Relaxed structures: P21/m ZrSe3(101) on P63/m Si3N4(10-10)

2 cells of ZrSe3(101) on 4 of Si3N4(10-10), with [010] along [1-210]; the film is strained by +1.0% and +0.4% in the plane and −0.2% along its normal. The learned potential PET-MAD placed the film on the substrate, for up to three pairs of terminations. DFT then relaxed up to 6 Å on each side of the interface, with the rest of the substrate held and the rest of the film rigid, and the same atoms of each slab alone.

The interface (96 N, 60 Se, 72 Si and 20 Zr atoms), relaxed in r2SCAN+rVV10:
248
Lattice="0 7.5971 0 -11.6109 0 0 0 0 56" pbc="T T F"
N -9.431 3.792 7.408
N -6.529 3.792 7.408
N -3.626 3.792 7.408
N -0.723 3.792 7.408
N -9.435 6.566 7.526
N -6.533 6.566 7.526
N -3.63 6.566 7.526
N -0.727 6.566 7.526
Si -10.887 7.366 7.587
Si -7.984 7.366 7.587
Si -5.082 7.366 7.587
Si -2.179 7.366 7.587
N -10.886 1.39 7.709
N -7.983 1.39 7.709
N -5.08 1.39 7.709
N -2.178 1.39 7.709
Si -9.434 2.332 8.114
Si -6.531 2.332 8.114
Si -3.629 2.332 8.114
Si -0.726 2.332 8.114
Si -9.433 5.009 8.481
Si -6.53 5.009 8.481
Si -3.628 5.009 8.481
Si -0.725 5.009 8.481
N -10.885 5.274 9.436
N -7.982 5.274 9.436
N -5.079 5.274 9.436
N -2.177 5.274 9.436
N -9.434 2.349 9.87
N -6.531 2.349 9.87
N -3.628 2.349 9.87
N -0.725 2.349 9.87
Si -10.885 2.409 10.813
Si -7.982 2.409 10.813
Si -5.079 2.409 10.813
Si -2.177 2.409 10.813
Si -10.887 5.399 11.173
Si -7.984 5.399 11.173
Si -5.081 5.399 11.173
Si -2.179 5.399 11.173
N -9.436 6.233 11.615
N -6.533 6.233 11.615
N -3.63 6.233 11.615
N -0.728 6.233 11.615
N -10.886 1.015 11.831
N -7.983 1.015 11.831
N -5.08 1.015 11.831
N -2.177 1.015 11.831
N -10.886 3.803 11.837
N -7.983 3.803 11.837
N -5.08 3.803 11.837
N -2.177 3.803 11.837
Si -9.434 0.215 12.324
Si -6.531 0.215 12.324
Si -3.628 0.215 12.324
Si -0.726 0.215 12.324
Si -10.885 3.583 13.56
Si -7.982 3.583 13.56
Si -5.08 3.583 13.56
Si -2.177 3.583 13.56
N -9.434 0 14.038
N -6.531 0 14.038
N -3.628 0 14.038
N -0.726 0 14.038
N -9.434 2.776 14.059
N -6.531 2.776 14.059
N -3.628 2.776 14.059
N -0.726 2.776 14.059
N -10.885 5.169 14.26
N -7.982 5.169 14.26
N -5.08 5.169 14.26
N -2.177 5.169 14.26
Si -9.434 6.005 14.709
Si -6.531 6.005 14.709
Si -3.628 6.005 14.709
Si -0.726 6.005 14.709
Si -9.434 1.377 15.082
Si -6.531 1.377 15.082
Si -3.628 1.377 15.082
Si -0.726 1.377 15.082
N -10.885 1.406 16.03
N -7.982 1.406 16.03
N -5.08 1.406 16.03
N -2.177 1.406 16.03
N -9.434 6.191 16.432
N -6.531 6.191 16.432
N -3.628 6.191 16.432
N -0.726 6.191 16.432
Si -10.885 6.22 17.381
Si -7.982 6.22 17.381
Si -5.08 6.22 17.381
Si -2.177 6.22 17.381
Si -10.885 1.592 17.754
Si -7.982 1.592 17.754
Si -5.08 1.592 17.754
Si -2.177 1.592 17.754
N -9.434 2.428 18.203
N -6.531 2.428 18.203
N -3.628 2.428 18.203
N -0.726 2.428 18.203
N -10.885 0 18.424
N -7.982 0 18.424
N -5.08 0 18.424
N -2.177 0 18.424
N -10.885 4.821 18.404
N -7.982 4.821 18.404
N -5.08 4.821 18.404
N -2.177 4.821 18.404
Si -9.434 4.014 18.903
Si -6.531 4.014 18.903
Si -3.628 4.014 18.903
Si -0.726 4.014 18.903
Si -10.885 7.382 20.139
Si -7.982 7.382 20.139
Si -5.08 7.382 20.139
Si -2.177 7.382 20.139
N -9.438 3.801 20.622
N -6.535 3.794 20.618
N -3.624 3.791 20.622
N -0.721 3.799 20.62
N -9.434 6.577 20.633
N -6.534 6.574 20.62
N -3.627 6.573 20.613
N -0.723 6.575 20.62
N -10.886 1.371 20.839
N -7.982 1.372 20.827
N -5.079 1.372 20.815
N -2.18 1.371 20.825
Si -9.429 2.204 21.288
Si -6.524 2.197 21.294
Si -3.634 2.194 21.302
Si -0.735 2.202 21.294
Si -9.434 5.184 21.669
Si -6.531 5.183 21.656
Si -3.627 5.186 21.651
Si -0.726 5.187 21.658
N -10.89 5.247 22.615
N -7.982 5.226 22.61
N -5.077 5.239 22.579
N -2.174 5.252 22.592
N -6.509 2.319 23.014
N -3.647 2.295 23.029
N -9.417 2.352 23.02
N -0.752 2.352 23.018
Si -5.084 2.402 24.018
Si -10.896 2.507 23.953
Si -7.943 2.47 23.979
Si -2.209 2.46 23.992
Si -5.077 5.324 24.323
Si -2.21 5.325 24.338
Si -10.909 5.264 24.373
Si -7.928 5.264 24.367
Si -9.407 0.171 24.842
N -10.868 0.948 24.82
N -9.423 6.125 24.807
N -6.517 6.185 24.768
N -3.641 6.207 24.756
N -0.738 6.202 24.811
N -7.966 0.964 24.905
N -2.21 0.986 25.001
N -10.924 3.75 25.041
N -5.069 3.778 24.998
N -2.254 3.791 25.01
N -5.103 0.987 25.099
N -7.867 3.745 25.054
Si -0.724 0.219 25.268
Si -6.553 0.128 25.488
Si -3.653 0.148 25.457
Se -0.805 1.343 27.533
Se -0.711 5.136 27.652
Se -6.986 7.4 27.72
Se -3.604 7.272 27.792
Se -3.715 3.426 27.936
Se -7.25 3.515 28.578
Zr -5.298 5.387 28.984
Zr -5.296 1.569 29.052
Se -10.875 1.424 29.315
Zr -1.402 3.391 29.547
Se -10.942 5.227 29.54
Zr -1.29 7.122 29.516
Se -2.944 1.442 30.632
Se -2.981 5.299 30.634
Se -6.245 3.478 30.729
Se -5.906 7.21 30.787
Se -9.239 1.46 31.999
Se -9.216 5.266 31.998
Se -0.611 3.375 32.254
Se -0.598 7.183 32.252
Zr -2.241 1.492 33.386
Se -4.242 3.348 33.357
Zr -2.241 5.291 33.386
Se -4.242 7.146 33.357
Se -7.863 1.526 33.906
Zr -9.866 3.372 33.889
Se -7.863 5.324 33.906
Zr -9.866 7.171 33.889
Se -11.482 1.477 35.033
Se -11.482 5.276 35.033
Se -2.905 3.433 35.288
Se -2.905 7.232 35.288
Se -6.089 1.438 36.41
Se -6.089 5.237 36.41
Se -9.108 3.39 36.665
Se -9.108 7.189 36.665
Zr -10.725 1.492 37.808
Se -1.115 3.348 37.779
Zr -10.725 5.291 37.808
Se -1.115 7.146 37.779
Se -4.736 1.526 38.327
Zr -6.739 3.372 38.311
Se -4.736 5.324 38.327
Zr -6.739 7.171 38.311
Se -8.355 1.477 39.455
Se -8.355 5.276 39.455
Se -11.389 3.433 39.709
Se -11.389 7.232 39.709
Se -2.962 1.438 40.832
Se -2.962 5.237 40.832
Se -5.981 3.39 41.086
Se -5.981 7.189 41.086
Zr -7.598 1.492 42.229
Se -9.599 3.348 42.2
Zr -7.598 5.291 42.229
Se -9.599 7.146 42.2
Se -1.609 1.526 42.749
Zr -3.612 3.372 42.732
Se -1.609 5.324 42.749
Zr -3.612 7.171 42.732
Se -5.227 1.48 43.88
Se -5.227 5.278 43.88
Se -8.242 3.403 44.111
Se -8.242 7.202 44.111
Se -11.327 1.488 45.295
Se -11.327 5.287 45.295
Se -2.862 3.385 45.469
Se -2.862 7.184 45.469
Zr -4.419 1.486 46.703
Se -6.428 3.384 46.735
Zr -4.419 5.285 46.703
Se -6.428 7.183 46.735
Zr -0.644 3.387 47.069
Zr -0.644 7.185 47.069
Se -10.225 1.488 47.373
Se -10.225 5.286 47.373
Se -2.04 1.485 48.338
Se -2.04 5.283 48.338
Se -5.006 3.388 48.601
Se -5.006 7.186 48.601

The strained slab of P21/m ZrSe3(101) alone (60 Se and 20 Zr atoms), relaxed in r2SCAN+rVV10:
80
Lattice="0 7.5971 0 -11.6109 0 0 0 0 34.56" pbc="T T F"
Se -0.874 1.508 6.752
Se -0.875 5.307 6.752
Se -3.788 3.409 7.009
Se -3.788 7.208 7.01
Se -7.224 3.406 7.96
Se -7.224 7.205 7.959
Zr -5.196 1.509 8.282
Zr -5.196 5.308 8.282
Se -11.036 1.513 8.599
Se -11.036 5.311 8.599
Zr -1.433 3.409 8.653
Zr -1.433 7.207 8.653
Se -2.988 1.509 9.893
Se -2.988 5.308 9.893
Se -6.144 3.413 10.049
Se -6.144 7.212 10.049
Se -9.224 1.484 11.225
Se -9.224 5.282 11.225
Se -0.609 3.409 11.455
Se -0.609 7.208 11.455
Zr -2.227 1.515 12.611
Se -4.228 3.37 12.582
Zr -2.227 5.313 12.611
Se -4.228 7.169 12.582
Se -7.849 1.548 13.131
Zr -9.852 3.394 13.114
Se -7.849 5.347 13.131
Zr -9.852 7.193 13.114
Se -11.469 1.5 14.258
Se -11.469 5.298 14.258
Se -2.891 3.456 14.513
Se -2.891 7.254 14.513
Se -6.075 1.461 15.635
Se -6.075 5.259 15.635
Se -9.094 3.413 15.89
Se -9.094 7.212 15.89
Zr -10.711 1.515 17.033
Se -1.101 3.37 17.003
Zr -10.711 5.313 17.033
Se -1.101 7.169 17.003
Zr -6.726 3.394 17.535
Zr -6.726 7.193 17.535
Se -4.722 1.548 17.552
Se -4.722 5.347 17.552
Se -8.342 1.5 18.679
Se -8.342 5.298 18.679
Se -11.375 3.456 18.934
Se -11.375 7.254 18.934
Se -2.949 1.461 20.056
Se -2.949 5.259 20.056
Se -5.967 3.413 20.311
Se -5.967 7.212 20.311
Se -9.585 3.37 21.425
Se -9.585 7.169 21.425
Zr -7.584 1.515 21.454
Zr -7.584 5.313 21.454
Se -1.595 1.548 21.973
Zr -3.599 3.394 21.957
Se -1.595 5.347 21.973
Zr -3.599 7.193 21.957
Se -5.213 1.502 23.105
Se -5.213 5.301 23.105
Se -8.228 3.425 23.336
Se -8.228 7.224 23.336
Se -11.313 1.511 24.52
Se -11.313 5.309 24.52
Se -2.848 3.408 24.694
Se -2.848 7.206 24.694
Zr -4.405 1.509 25.927
Zr -4.405 5.308 25.927
Se -6.414 3.407 25.959
Se -6.414 7.205 25.959
Zr -0.631 3.409 26.293
Zr -0.631 7.208 26.293
Se -10.211 1.51 26.598
Se -10.211 5.309 26.598
Se -2.026 1.507 27.562
Se -2.026 5.306 27.562
Se -4.992 3.41 27.826
Se -4.992 7.209 27.826

The interface (96 N, 60 Se, 72 Si and 20 Zr atoms), relaxed in r2SCAN+rVV10:
248
Lattice="0 7.5971 0 -11.6109 0 0 0 0 60.48" pbc="T T F"
N -9.431 3.792 7.72
N -6.529 3.792 7.72
N -3.626 3.792 7.72
N -0.723 3.792 7.72
N -9.435 6.566 7.837
N -6.533 6.566 7.837
N -3.63 6.566 7.837
N -0.727 6.566 7.837
Si -10.887 7.366 7.899
Si -7.984 7.366 7.899
Si -5.082 7.366 7.899
Si -2.179 7.366 7.899
N -10.886 1.39 8.021
N -7.983 1.39 8.021
N -5.08 1.39 8.021
N -2.178 1.39 8.021
Si -9.434 2.332 8.425
Si -6.531 2.332 8.425
Si -3.629 2.332 8.425
Si -0.726 2.332 8.425
Si -9.433 5.009 8.793
Si -6.53 5.009 8.793
Si -3.628 5.009 8.793
Si -0.725 5.009 8.793
N -10.885 5.274 9.748
N -7.982 5.274 9.748
N -5.079 5.274 9.748
N -2.177 5.274 9.748
N -9.434 2.349 10.182
N -6.531 2.349 10.182
N -3.628 2.349 10.182
N -0.725 2.349 10.182
Si -10.885 2.409 11.125
Si -7.982 2.409 11.125
Si -5.079 2.409 11.125
Si -2.177 2.409 11.125
Si -10.887 5.399 11.485
Si -7.984 5.399 11.485
Si -5.081 5.399 11.485
Si -2.179 5.399 11.485
N -9.436 6.233 11.927
N -6.533 6.233 11.927
N -3.63 6.233 11.927
N -0.728 6.233 11.927
N -10.886 1.015 12.143
N -7.983 1.015 12.143
N -5.08 1.015 12.143
N -2.177 1.015 12.143
N -10.886 3.803 12.149
N -7.983 3.803 12.149
N -5.08 3.803 12.149
N -2.177 3.803 12.149
Si -9.434 0.215 12.636
Si -6.531 0.215 12.636
Si -3.628 0.215 12.636
Si -0.726 0.215 12.636
Si -10.885 3.583 13.872
Si -7.982 3.583 13.872
Si -5.08 3.583 13.872
Si -2.177 3.583 13.872
N -9.434 0 14.35
N -6.531 0 14.35
N -3.628 0 14.35
N -0.726 0 14.35
N -9.434 2.776 14.371
N -6.531 2.776 14.371
N -3.628 2.776 14.371
N -0.726 2.776 14.371
N -10.885 5.169 14.572
N -7.982 5.169 14.572
N -5.08 5.169 14.572
N -2.177 5.169 14.572
Si -9.434 6.005 15.021
Si -6.531 6.005 15.021
Si -3.628 6.005 15.021
Si -0.726 6.005 15.021
Si -9.434 1.377 15.394
Si -6.531 1.377 15.394
Si -3.628 1.377 15.394
Si -0.726 1.377 15.394
N -10.885 1.406 16.342
N -7.982 1.406 16.342
N -5.08 1.406 16.342
N -2.177 1.406 16.342
N -9.434 6.191 16.744
N -6.531 6.191 16.744
N -3.628 6.191 16.744
N -0.726 6.191 16.744
Si -10.885 6.22 17.693
Si -7.982 6.22 17.693
Si -5.08 6.22 17.693
Si -2.177 6.22 17.693
Si -10.885 1.592 18.066
Si -7.982 1.592 18.066
Si -5.08 1.592 18.066
Si -2.177 1.592 18.066
N -9.434 2.428 18.515
N -6.531 2.428 18.515
N -3.628 2.428 18.515
N -0.726 2.428 18.515
N -10.885 0 18.736
N -7.982 0 18.736
N -5.08 0 18.736
N -2.177 0 18.736
N -10.885 4.821 18.716
N -7.982 4.821 18.716
N -5.08 4.821 18.716
N -2.177 4.821 18.716
Si -9.434 4.014 19.215
Si -6.531 4.014 19.215
Si -3.628 4.014 19.215
Si -0.726 4.014 19.215
Si -10.885 7.382 20.451
Si -7.982 7.382 20.451
Si -5.08 7.382 20.451
Si -2.177 7.382 20.451
N -9.437 3.803 20.914
N -6.529 3.809 20.924
N -3.627 3.786 20.934
N -9.432 6.574 20.922
N -6.531 6.577 20.933
N -3.629 6.571 20.92
N -0.728 6.569 20.917
N -0.73 3.756 20.975
N -10.889 1.357 21.166
N -7.984 1.376 21.158
N -5.078 1.368 21.153
N -2.182 1.353 21.181
Si -9.44 2.22 21.6
Si -6.526 2.22 21.602
Si -3.636 2.198 21.629
Si -0.727 2.147 21.657
Si -9.426 5.185 21.961
Si -6.534 5.191 21.98
Si -3.641 5.184 21.956
Si -0.724 5.188 21.954
N -7.986 5.242 22.914
N -2.186 5.247 22.876
N -10.885 5.257 22.874
N -5.073 5.255 22.91
N -9.468 2.472 23.294
N -6.504 2.455 23.307
N -3.64 2.327 23.365
N -0.73 2.043 23.498
Si -7.988 2.513 24.226
Si -5.11 2.519 24.329
Si -10.803 2.574 24.39
Si -2.245 2.582 24.39
Si -10.905 5.403 24.619
Si -2.147 5.407 24.614
Si -8.011 5.295 24.678
Si -5.072 5.308 24.669
Si -0.7 0.478 24.878
N -0.729 6.401 24.892
N -7.983 0.963 24.953
N -6.525 6.15 25.104
N -9.455 6.216 25.086
N -3.622 6.254 25.068
N -8.077 3.76 25.329
N -11.055 3.907 25.323
N -2.063 3.918 25.328
Si -3.671 0.266 25.381
N -5.161 1.017 25.356
N -10.801 1.083 25.361
N -2.226 1.096 25.379
N -4.905 3.804 25.354
Si -9.352 0.21 25.642
Si -6.644 0.16 25.638
Se -6.725 3.701 27.576
Se -7.935 7.583 27.619
Se -5.128 7.492 29.189
Se -5.052 3.707 29.29
Zr -6.991 1.805 29.637
Zr -6.989 5.634 29.625
Se -8.701 3.707 30.513
Se -8.66 7.502 30.674
Se -3.207 7.483 31.818
Se -3.187 3.682 31.86
Se -6.156 1.802 32.215
Se -6.162 5.602 32.21
Se -9.822 1.808 33.273
Zr -7.819 3.71 33.271
Se -9.824 5.586 33.275
Zr -7.825 7.509 33.31
Se -1.788 3.689 33.75
Se -1.803 7.485 33.745
Zr -3.784 1.778 33.766
Zr -3.787 5.591 33.763
Se -5.414 3.675 34.922
Se -5.414 7.473 34.922
Se -8.447 1.832 35.177
Se -8.447 5.63 35.177
Se -0.021 3.635 36.299
Se -0.021 7.434 36.299
Se -3.04 1.789 36.554
Se -3.04 5.588 36.554
Se -6.658 1.746 37.668
Zr -4.657 3.689 37.697
Se -6.658 5.545 37.668
Zr -4.657 7.488 37.697
Zr -0.671 1.771 38.2
Se -10.279 3.723 38.216
Zr -0.671 5.569 38.2
Se -10.279 7.522 38.216
Se -2.287 3.675 39.344
Se -2.287 7.473 39.344
Se -5.321 1.832 39.598
Se -5.321 5.63 39.598
Se -8.505 3.635 40.721
Se -8.505 7.434 40.721
Se -11.524 1.789 40.975
Se -11.524 5.588 40.975
Se -3.531 1.746 42.089
Zr -1.53 3.689 42.118
Se -3.531 5.545 42.089
Zr -1.53 7.488 42.118
Zr -9.155 1.771 42.621
Se -7.152 3.723 42.638
Zr -9.155 5.569 42.621
Se -7.152 7.522 42.638
Se -10.771 3.675 43.765
Se -10.771 7.473 43.765
Se -2.194 1.832 44.02
Se -2.194 5.63 44.02
Se -5.378 3.635 45.142
Se -5.378 7.434 45.142
Se -8.397 1.789 45.397
Se -8.397 5.588 45.397
Zr -10.016 3.683 46.535
Zr -10.016 7.482 46.535
Se -0.416 1.782 46.581
Se -0.416 5.581 46.581
Zr -5.979 1.756 47.035
Se -3.991 3.665 47.031
Zr -5.979 5.554 47.035
Se -3.991 7.464 47.031
Se -7.635 3.663 48.127
Se -7.635 7.462 48.127
Se -10.614 1.784 48.447
Se -10.614 5.582 48.447
Se -5.123 1.762 49.764
Se -5.123 5.561 49.764
Zr -6.759 3.662 50.716
Zr -6.759 7.46 50.716
Se -8.731 1.77 51.115
Se -8.731 5.569 51.115
Se -7.023 1.757 52.737
Se -7.023 5.555 52.737

The strained slab of P21/m ZrSe3(101) alone (60 Se and 20 Zr atoms), relaxed in r2SCAN+rVV10:
80
Lattice="0 7.5971 0 -11.6109 0 0 0 0 38.4" pbc="T T F"
Se -6.831 3.704 6.625
Se -6.829 7.503 6.625
Se -5.111 3.708 8.227
Se -5.11 7.507 8.228
Zr -7.08 1.806 8.657
Zr -7.08 5.604 8.657
Se -8.717 3.708 9.61
Se -8.718 7.506 9.61
Se -3.234 3.686 10.912
Se -3.234 7.485 10.912
Se -6.171 1.808 11.227
Se -6.171 5.606 11.227
Se -9.826 1.804 12.308
Zr -7.837 3.715 12.321
Se -9.826 5.602 12.308
Zr -7.837 7.513 12.321
Zr -3.807 1.791 12.826
Se -1.796 3.696 12.768
Zr -3.807 5.589 12.826
Se -1.796 7.495 12.768
Se -5.427 3.681 13.963
Se -5.427 7.48 13.963
Se -8.46 1.839 14.217
Se -8.46 5.637 14.217
Se -0.034 3.642 15.34
Se -0.034 7.441 15.34
Se -3.053 1.796 15.594
Se -3.053 5.595 15.594
Se -6.671 1.753 16.708
Zr -4.67 3.696 16.737
Se -6.671 5.552 16.708
Zr -4.67 7.495 16.737
Zr -0.684 1.778 17.24
Zr -0.684 5.576 17.24
Se -10.292 3.73 17.257
Se -10.292 7.528 17.257
Se -2.3 3.681 18.384
Se -2.3 7.48 18.384
Se -5.334 1.839 18.639
Se -5.334 5.637 18.639
Se -8.518 3.642 19.761
Se -8.518 7.441 19.761
Se -11.537 1.796 20.016
Se -11.537 5.595 20.016
Se -3.544 1.753 21.13
Se -3.544 5.552 21.13
Zr -1.543 3.696 21.159
Zr -1.543 7.495 21.159
Zr -9.168 1.778 21.662
Se -7.165 3.73 21.678
Zr -9.168 5.576 21.662
Se -7.165 7.528 21.678
Se -10.784 3.681 22.805
Se -10.784 7.48 22.805
Se -2.207 1.839 23.06
Se -2.207 5.637 23.06
Se -5.391 3.642 24.182
Se -5.391 7.441 24.182
Se -8.41 1.796 24.437
Se -8.41 5.595 24.437
Se -0.429 1.789 25.621
Zr -10.029 3.69 25.575
Se -0.429 5.588 25.621
Zr -10.029 7.489 25.575
Zr -5.992 1.762 26.076
Se -4.004 3.672 26.072
Zr -5.992 5.561 26.076
Se -4.004 7.471 26.072
Se -7.648 3.67 27.168
Se -7.648 7.469 27.168
Se -10.627 1.79 27.487
Se -10.627 5.589 27.487
Se -5.136 1.769 28.804
Se -5.136 5.567 28.804
Zr -6.772 3.668 29.756
Zr -6.772 7.467 29.756
Se -8.744 1.777 30.156
Se -8.744 5.575 30.156
Se -7.036 1.764 31.777
Se -7.036 5.562 31.777
